Relaxed point defects in CdMg4Te5 (I-4)

Each is one defect in a periodic cell, named by the atoms that it adds and removes. Nearby atoms may have rearranged, and its site needn't be the most stable one. Unless it was free, the lattice is the bulk crystal's, which may come from another functional.

One Te vacancy (Cd6Mg24Te29), relaxed in r2SCAN+rVV10:
59
Lattice="0 -10.206 0 10.206 0 0 0 0 19.3621" pbc="T T T"
Mg 6.24 -8.208 0.056
Cd 0.757 -0.377 0.773
Te 8.326 -9.232 1.587
Te 4.061 -7.267 1.565
Te 0.035 -5.027 1.601
Te 6.108 -3.048 1.607
Mg 2.825 -9.333 3.004
Mg 0.978 -2.773 2.975
Mg 9.14 -7.106 3.168
Cd 5.009 -5.147 3.205
Mg 7.101 -0.925 3.184
Te 4.934 -10.202 4.687
Te 1 -8.139 4.746
Te 2.919 -3.945 4.694
Te 9.15 -2.016 4.745
Te 7.116 -6.12 4.823
Mg 6.018 -8.185 6.348
Mg 1.999 -6.054 6.332
Cd 10.164 -10.174 6.431
Mg 8.161 -4.059 6.398
Mg 4.04 -2.023 6.39
Te 8.056 -9.159 8.028
Te 4.011 -7.121 7.973
Te 10.191 -5.089 8.019
Te 6.109 -3.018 7.99
Te 2.035 -1.014 8.062
Mg 9.149 -7.134 9.632
Mg 3.047 -9.154 9.656
Cd 5.09 -5.094 9.651
Mg 1.011 -3.062 9.668
Mg 7.12 -1.019 9.671
Te 5.086 -10.188 11.285
Te 1.003 -8.122 11.255
Te 7.15 -6.131 11.312
Te 3.043 -4.052 11.325
Te 9.154 -2.08 11.278
Mg 6.13 -8.178 12.93
Mg 2.019 -6.11 12.925
Mg 4.116 -2.026 12.94
Cd 0.007 -0.003 12.909
Mg 8.183 -4.111 12.957
Te 4.054 -7.177 14.52
Te 8.163 -9.175 14.58
Te 10.202 -5.153 14.604
Te 6.191 -2.997 14.573
Te 2.068 -1.038 14.562
Cd 5.14 -5.118 16.132
Mg 3.013 -9.168 16.196
Mg 0.947 -3.037 16.175
Mg 9.279 -7.241 16.274
Mg 7.293 -1.023 16.269
Te 5.13 -10.178 17.754
Te 7.192 -6.143 17.798
Te 3.008 -4.109 17.759
Te 1.027 -8.369 17.957
Te 9.341 -1.921 17.958
Mg 4.252 -2.135 19.176
Mg 2.019 -6.194 19.347
Mg 8.202 -4.039 19.328
